Relaxed surfaces of RbBaTa2Nb3O9 (P4mm)

Miller indices refer to the conventional cell with roughly a = 4.1 Å, c = 12.3 Å. A slab's termination, or an adsorbate's site, needn't be the most stable one. Unless it was free, the lattice is the bulk crystal's, which may come from another functional.

A (001) slab (1 Ba, 3 Nb, 9 O, 1 Rb and 2 Ta atoms), relaxed in r2SCAN with the first 9 atoms held:
16
Lattice="4.1433 0 0 0 4.1433 0 0 0 26.236" pbc="T T F"
O 2.072 0 6.703
O 0 2.072 6.703
Nb 0 0 6.794
Nb 2.072 0 8.761
Nb 0 2.072 8.761
O 2.072 2.072 8.819
Ta 0 0 10.824
O 2.072 0 10.935
O 0 2.072 10.935
O 0 0 12.91
Ba 2.072 2.072 12.945
O 2.072 0 14.879
O 0 2.072 14.879
Ta 0 0 15.031
O 0 0 16.859
Rb 2.072 2.072 17.171

A (001) slab with H added as an adsorbate (4 Ba, 1 H, 12 Nb, 36 O, 4 Rb and 8 Ta atoms), relaxed in r2SCAN with the first 28 atoms held:
65
Lattice="8.2866 0 0 0 8.2866 0 0 0 26.236" pbc="T T F"
Rb 2.072 2.072 6.546
Rb 6.215 2.072 6.546
Rb 2.072 6.215 6.546
Rb 6.215 6.215 6.546
O 0 0 6.859
O 4.143 0 6.859
O 0 4.143 6.859
O 4.143 4.143 6.859
Ta 0 0 8.688
Ta 4.143 0 8.688
Ta 0 4.143 8.688
Ta 4.143 4.143 8.688
O 2.072 0 8.84
O 6.215 0 8.84
O 0 2.072 8.84
O 4.143 2.072 8.84
O 2.072 4.143 8.84
O 6.215 4.143 8.84
O 0 6.215 8.84
O 4.143 6.215 8.84
O 0 0 10.8
O 4.143 0 10.8
Ba 2.072 2.072 10.792
Ba 6.215 2.072 10.792
O 0 4.143 10.8
O 4.143 4.143 10.8
Ba 2.072 6.215 10.792
Ba 6.215 6.215 10.792
O 2.071 0 12.786
O 6.214 0 12.786
O 4.142 2.072 12.798
O 8.285 2.072 12.786
O 2.071 4.143 12.798
O 6.214 4.143 12.798
O 4.142 6.215 12.798
O 8.285 6.215 12.786
Ta -0.001 0 12.891
Ta 4.143 0 12.888
Ta -0.001 4.143 12.888
Ta 4.143 4.143 12.888
O 2.071 2.071 14.898
O 6.215 2.071 14.898
O 2.071 6.215 14.898
O 6.215 6.215 14.898
Nb 2.075 0 14.955
Nb 6.208 0 14.952
Nb -0.001 2.076 14.954
Nb 4.143 2.069 14.978
Nb 2.068 4.143 14.978
Nb 6.216 4.143 14.978
Nb -0.001 6.21 14.954
Nb 4.143 6.217 14.978
Nb 4.143 4.143 16.948
O 2.079 0 17.012
Nb 4.142 0 16.954
O 6.206 0 17.011
O 4.142 2.072 17.027
O 8.285 2.08 17.012
Nb 0 4.143 16.955
O 2.071 4.143 17.027
O 6.214 4.143 17.027
O 4.142 6.214 17.027
O 8.285 6.207 17.012
Nb 0 0 17.057
H 0.007 0 18.861

A (001) slab with S added as an adsorbate (4 Ba, 12 Nb, 36 O, 4 Rb, 1 S and 8 Ta atoms), relaxed in r2SCAN with the first 28 atoms held:
65
Lattice="8.2866 0 0 0 8.2866 0 0 0 26.236" pbc="T T F"
Rb 2.072 2.072 6.546
Rb 6.215 2.072 6.546
Rb 2.072 6.215 6.546
Rb 6.215 6.215 6.546
O 0 0 6.859
O 4.143 0 6.859
O 0 4.143 6.859
O 4.143 4.143 6.859
Ta 0 0 8.688
Ta 4.143 0 8.688
Ta 0 4.143 8.688
Ta 4.143 4.143 8.688
O 2.072 0 8.84
O 6.215 0 8.84
O 0 2.072 8.84
O 4.143 2.072 8.84
O 2.072 4.143 8.84
O 6.215 4.143 8.84
O 0 6.215 8.84
O 4.143 6.215 8.84
O 0 0 10.8
O 4.143 0 10.8
Ba 2.072 2.072 10.792
Ba 6.215 2.072 10.792
O 0 4.143 10.8
O 4.143 4.143 10.8
Ba 2.072 6.215 10.792
Ba 6.215 6.215 10.792
O 2.069 0 12.806
O 6.217 0 12.806
O 0 2.079 12.774
O 4.143 2.074 12.805
O 2.064 4.143 12.774
O 6.223 4.143 12.774
O 0 6.206 12.774
O 4.143 6.213 12.806
Ta 0 0 12.894
Ta 4.143 0 12.907
Ta 0 4.143 12.877
Ta 4.143 4.143 12.894
Nb 0 2.06 14.944
O 2.067 2.077 14.922
O 6.22 2.077 14.922
Nb 2.084 4.143 14.944
Nb 6.203 4.143 14.944
Nb 0 6.227 14.944
O 2.067 6.21 14.921
O 6.22 6.21 14.921
Nb 2.046 0 14.981
Nb 6.241 0 14.981
Nb 4.143 2.098 14.981
Nb 4.143 6.189 14.981
Nb 4.143 0.001 16.939
Nb 0 0.001 16.956
O 2.063 0.001 17.033
O 6.223 0.001 17.033
O 0 2.112 16.989
O 4.143 2.08 17.033
O 2.032 4.144 16.989
Nb 4.143 4.143 16.957
O 6.254 4.144 16.989
O 0 6.177 16.989
O 4.143 6.207 17.033
Nb 0 4.143 17.468
S 0 4.145 19.639

A (001) slab (4 Ba, 12 Nb, 36 O, 4 Rb and 8 Ta atoms), relaxed in r2SCAN with the first 28 atoms held:
64
Lattice="8.2866 0 0 0 8.2866 0 0 0 26.236" pbc="T T F"
Rb 2.072 2.072 6.546
Rb 6.215 2.072 6.546
Rb 2.072 6.215 6.546
Rb 6.215 6.215 6.546
O 0 0 6.859
O 4.143 0 6.859
O 0 4.143 6.859
O 4.143 4.143 6.859
Ta 0 0 8.688
Ta 4.143 0 8.688
Ta 0 4.143 8.688
Ta 4.143 4.143 8.688
O 2.072 0 8.84
O 6.215 0 8.84
O 0 2.072 8.84
O 4.143 2.072 8.84
O 2.072 4.143 8.84
O 6.215 4.143 8.84
O 0 6.215 8.84
O 4.143 6.215 8.84
O 0 0 10.8
O 4.143 0 10.8
Ba 2.072 2.072 10.792
Ba 6.215 2.072 10.792
O 0 4.143 10.8
O 4.143 4.143 10.8
Ba 2.072 6.215 10.792
Ba 6.215 6.215 10.792
O 2.072 0.003 12.796
O 6.215 0.003 12.796
O 0 2.075 12.796
O 4.143 2.075 12.796
O 2.072 4.146 12.796
O 6.215 4.146 12.796
O 0 6.219 12.796
O 4.143 6.218 12.795
Ta 0 0.003 12.888
Ta 4.143 0.003 12.888
Ta 0 4.147 12.888
Ta 4.143 4.146 12.888
O 2.072 2.074 14.903
O 6.215 2.074 14.903
O 2.072 6.218 14.906
O 6.215 6.218 14.906
Nb 2.072 0.003 14.966
Nb 6.215 0.003 14.966
Nb 0 2.074 14.966
Nb 4.143 2.074 14.966
Nb 2.072 4.146 14.967
Nb 6.215 4.146 14.967
Nb 0 6.218 14.967
Nb 4.143 6.218 14.966
Nb 0 0.002 16.931
Nb 4.143 0.003 16.93
Nb 0 4.146 16.931
Nb 4.143 4.146 16.931
O 2.071 0.003 17.023
O 6.215 0.003 17.023
O 0 2.074 17.024
O 4.143 2.074 17.024
O 2.072 4.146 17.024
O 6.215 4.146 17.024
O 0 6.218 17.024
O 4.143 6.217 17.023
